Relaxed surfaces of Mg3OH4 (R-3m)

Miller indices refer to the conventional cell with roughly a = 3.0 Å, c = 63.8 Å. A slab's termination, or an adsorbate's site, needn't be the most stable one. Unless it was free, the lattice is the bulk crystal's, which may come from another functional.

A (0001) slab (8 H, 6 Mg and 2 O atoms), relaxed in r2SCAN+rVV10 with the first 9 atoms held:
16
Lattice="2.9917 0 0 -1.4958 2.5909 0 0 0 33.3934" pbc="T T F"
Mg 0 1.727 12.292
H 0 0 13.209
H 0 1.727 15.46
Mg 0 0 16.377
O 1.496 0.864 17.598
Mg 0 1.727 18.803
O 0 0 20.008
Mg 1.496 0.864 21.229
H 0 1.727 22.146
H 0 0 7.146
Mg 1.496 0.864 8.071
H 0 1.727 8.99
H 1.496 0.864 11.375
H 1.496 0.864 24.403
Mg 0 1.727 25.32
H 0 0 26.246

A (0 1 -1 20) slab (48 H, 36 Mg and 12 O atoms), relaxed in r2SCAN+rVV10:
96
Lattice="2.9917 0 0 0 27.537 0 0 0 24.7624" pbc="T T F"
H 0 12.439 7.05
H 0 7.014 7.199
H 0 15.424 7.16
H 0 1.578 7.299
H 0 9.976 7.265
Mg 1.496 16.715 7.3
H 0 23.548 7.271
H 0 4.552 7.405
Mg 1.496 11.377 7.414
O 0 18.083 7.38
Mg 1.496 19.56 7.55
H 0 26.65 7.47
Mg 1.496 0.515 7.645
Mg 1.496 5.956 7.564
O 0 20.932 7.623
Mg 1.496 22.455 7.636
Mg 0 9.361 9.101
Mg 0 3.929 9.236
H 1.496 10.678 9.181
H 1.496 13.645 9.192
Mg 0 14.915 9.156
H 1.496 5.235 9.329
H 1.496 8.119 9.268
O 1.496 16.389 9.321
Mg 0 26.002 9.286
H 1.496 2.682 9.387
H 1.496 24.767 9.438
H 1.496 27.308 9.403
Mg 0 17.901 9.495
O 1.496 19.335 9.627
H 1.496 22.091 9.614
Mg 0 20.867 9.712
H 0 9.077 11.049
Mg 1.496 13.224 11.126
H 0 3.623 11.192
H 0 11.983 11.163
Mg 1.496 7.834 11.255
O 0 14.717 11.256
H 0 25.655 11.253
Mg 1.496 2.386 11.362
H 0 6.589 11.41
Mg 1.496 16.192 11.412
Mg 1.496 24.421 11.396
H 0 1.124 11.479
O 0 17.657 11.555
H 0 20.418 11.644
H 0 23.161 11.578
Mg 1.496 19.178 11.704
H 1.496 10.279 13.119
Mg 0 11.519 13.058
H 1.496 7.537 13.185
O 1.496 13.04 13.207
H 1.496 2.036 13.284
Mg 0 0.774 13.401
Mg 0 6.277 13.366
Mg 0 14.506 13.351
H 1.496 24.108 13.352
H 1.496 5.042 13.509
O 1.496 15.98 13.506
Mg 0 22.863 13.507
Mg 0 17.473 13.637
H 1.496 18.715 13.599
H 1.496 27.075 13.571
H 1.496 21.62 13.713
H 0 8.607 15.148
Mg 1.496 9.831 15.05
O 0 11.363 15.135
H 0 5.931 15.325
Mg 1.496 12.796 15.268
H 0 0.478 15.376
H 0 3.39 15.36
O 0 14.309 15.442
H 0 25.463 15.434
Mg 1.496 4.695 15.476
H 0 22.579 15.495
Mg 1.496 26.768 15.526
Mg 1.496 15.783 15.606
H 0 17.053 15.571
H 0 20.02 15.582
Mg 1.496 21.337 15.661
Mg 0 2.645 17.118
Mg 0 8.243 17.126
O 1.496 9.765 17.139
Mg 0 11.137 17.213
Mg 0 24.741 17.198
H 1.496 4.048 17.292
Mg 0 19.321 17.349
O 1.496 12.614 17.383
H 1.496 26.146 17.358
H 1.496 1.582 17.464
H 1.496 7.149 17.492
Mg 0 13.983 17.462
H 1.496 20.722 17.497
H 1.496 15.273 17.602
H 1.496 23.683 17.563
H 1.496 18.258 17.712

A (0001) slab (8 H, 6 Mg and 2 O atoms), relaxed in r2SCAN+rVV10 with the first 8 atoms held:
16
Lattice="2.9917 0 0 -1.4958 2.5909 0 0 0 33.5153" pbc="T T F"
O 1.496 0.864 11.708
Mg 0 1.727 12.929
H 0 0 13.846
H 0 1.727 16.097
Mg 0 0 17.014
H 1.496 0.864 17.933
H 0 0 20.306
Mg 1.496 0.864 21.226
H 0 0 7.149
Mg 1.496 0.864 8.076
O 0 1.727 9.298
Mg 0 0 10.503
H 0 1.727 22.146
H 1.496 0.864 24.531
Mg 0 1.727 25.448
H 0 0 26.375

A (0 1 -1 11) slab (40 H, 30 Mg and 10 O atoms), relaxed in r2SCAN+rVV10 with the first 31 atoms held:
80
Lattice="2.9917 0 0 1.4958 23.4563 0 0 0 27.3284" pbc="T T F"
H 1.496 10.296 11.311
H 2.992 17.252 11.559
Mg 2.992 9.105 11.728
H 2.992 0.958 11.898
H 1.496 7.914 12.145
H 2.992 14.494 12.226
Mg 2.992 23.226 12.316
Mg 1.496 13.306 12.645
O 1.496 21.76 12.611
H 1.496 5.045 12.764
Mg 2.992 20.308 12.913
H 2.992 12.115 13.062
Mg 2.992 3.854 13.181
O 1.496 18.857 13.214
Mg 2.992 17.391 13.509
H 1.496 2.666 13.599
H 2.992 9.246 13.68
H 1.496 16.203 13.928
Mg 1.496 8.056 14.097
H 2.992 23.365 14.267
H 2.992 6.865 14.514
H 1.496 13.445 14.595
Mg 1.496 22.177 14.685
Mg 2.992 12.257 15.014
O 2.992 20.71 14.98
H 2.992 3.996 15.132
Mg 1.496 19.259 15.282
H 1.496 11.066 15.431
Mg 1.496 2.805 15.55
O 2.992 17.808 15.583
Mg 1.496 16.341 15.878
H 2.992 2.684 6.827
Mg 1.496 1.726 7.466
O 2.992 0.27 7.898
H 1.496 8.053 8.141
Mg 2.992 22.392 8.229
H 2.992 10.732 8.541
O 1.496 20.932 8.502
H 1.496 5.639 8.848
Mg 2.992 19.597 8.83
Mg 2.992 6.962 8.866
H 1.496 18.332 9.085
Mg 1.496 9.865 9.179
H 1.496 1.993 9.466
H 1.496 15.439 9.66
Mg 2.992 0.829 9.915
H 2.992 8.688 9.916
Mg 2.992 14.513 10.313
O 2.992 22.794 10.28
Mg 1.496 21.382 10.571
H 2.992 6.296 10.696
H 1.496 13.182 10.686
Mg 1.496 5.092 10.815
O 2.992 19.891 10.86
H 2.992 3.849 11.133
Mg 1.496 18.433 11.139
H 2.992 1.53 15.845
H 1.496 8.181 16.011
H 2.992 15.173 16.322
Mg 2.992 7.024 16.476
H 1.496 22.314 16.678
H 2.992 12.354 17.042
Mg 2.992 21.043 17.027
H 1.496 5.929 17.154
O 1.496 19.71 17.345
Mg 1.496 11.135 17.389
H 1.496 2.691 17.503
H 2.992 9.925 17.499
Mg 2.992 18.215 17.616
Mg 2.992 1.318 17.748
O 1.496 16.879 17.928
H 2.992 7.581 18.298
Mg 2.992 15.408 18.322
H 1.496 0.364 18.413
H 1.496 14.436 18.953
Mg 1.496 6.452 19.145
Mg 2.992 9.294 19.326
H 1.496 10.618 19.343
H 2.992 5.613 19.813
H 1.496 8.248 20.11

A (01-15) slab (40 H, 30 Mg and 10 O atoms), relaxed in r2SCAN+rVV10 with the first 33 atoms held:
80
Lattice="2.9917 0 0 1.4958 21.8769 0 0 0 28.3104" pbc="T T F"
Mg 1.496 20.854 11.58
H 2.992 2.254 12.24
H 1.496 6.432 12.2
H 2.992 10.732 12.185
H 1.496 15.029 12.169
O 2.992 19.503 12.189
Mg 1.496 9.66 12.85
Mg 2.992 13.96 12.835
Mg 1.496 18.135 12.794
Mg 1.496 1.185 12.905
Mg 2.992 5.36 12.865
H 1.496 4.291 13.531
H 2.992 8.588 13.515
H 1.496 12.888 13.5
H 2.992 17.066 13.46
O 1.496 21.694 13.511
Mg 2.992 20.343 14.12
H 2.992 5.921 14.74
H 1.496 10.221 14.725
H 2.992 14.518 14.709
O 1.496 18.991 14.729
H 1.496 1.743 14.78
Mg 2.992 17.623 15.334
Mg 2.992 0.674 15.445
Mg 1.496 4.848 15.405
Mg 2.992 9.149 15.39
Mg 1.496 13.449 15.375
H 2.992 12.376 16.04
H 1.496 16.554 16
H 2.992 3.779 16.071
H 1.496 8.077 16.055
O 2.992 21.183 16.051
Mg 1.496 19.831 16.66
H 2.992 2.804 6.913
Mg 1.496 1.995 7.729
O 2.992 0.679 8.475
Mg 2.992 21.326 9.087
H 2.992 15.41 9.44
H 2.992 6.782 9.484
H 1.496 11.073 9.467
H 1.496 2.724 9.614
O 1.496 19.952 9.667
Mg 2.992 1.678 10.325
Mg 1.496 6.013 10.316
Mg 2.992 10.309 10.304
Mg 1.496 14.63 10.289
Mg 2.992 18.721 10.274
H 2.992 13.423 10.943
H 1.496 17.556 10.859
O 1.496 0.305 10.997
H 2.992 4.815 11.003
H 1.496 9.099 10.982
H 1.496 14.089 17.19
O 2.992 18.51 17.225
H 1.496 5.361 17.263
H 2.992 1.193 17.448
H 2.992 9.674 17.365
Mg 1.496 17.123 17.813
Mg 1.496 8.546 17.944
Mg 1.496 0.021 18.005
Mg 2.992 4.339 17.965
Mg 2.992 13.141 18.034
H 2.992 7.394 18.328
H 2.992 16.118 18.387
O 1.496 20.641 18.611
H 1.496 3.414 18.892
H 1.496 12.285 18.973
Mg 2.992 19.246 19.168
H 2.992 5.297 19.618
H 2.992 14.226 19.626
O 1.496 17.939 19.745
H 1.496 8.497 19.963
Mg 2.992 7.212 20.251
Mg 2.992 16.541 20.277
Mg 1.496 4.411 20.704
Mg 1.496 13.509 20.754
H 1.496 15.622 21.149
H 1.496 6.358 21.237
H 2.992 3.713 21.52
H 2.992 12.935 21.701
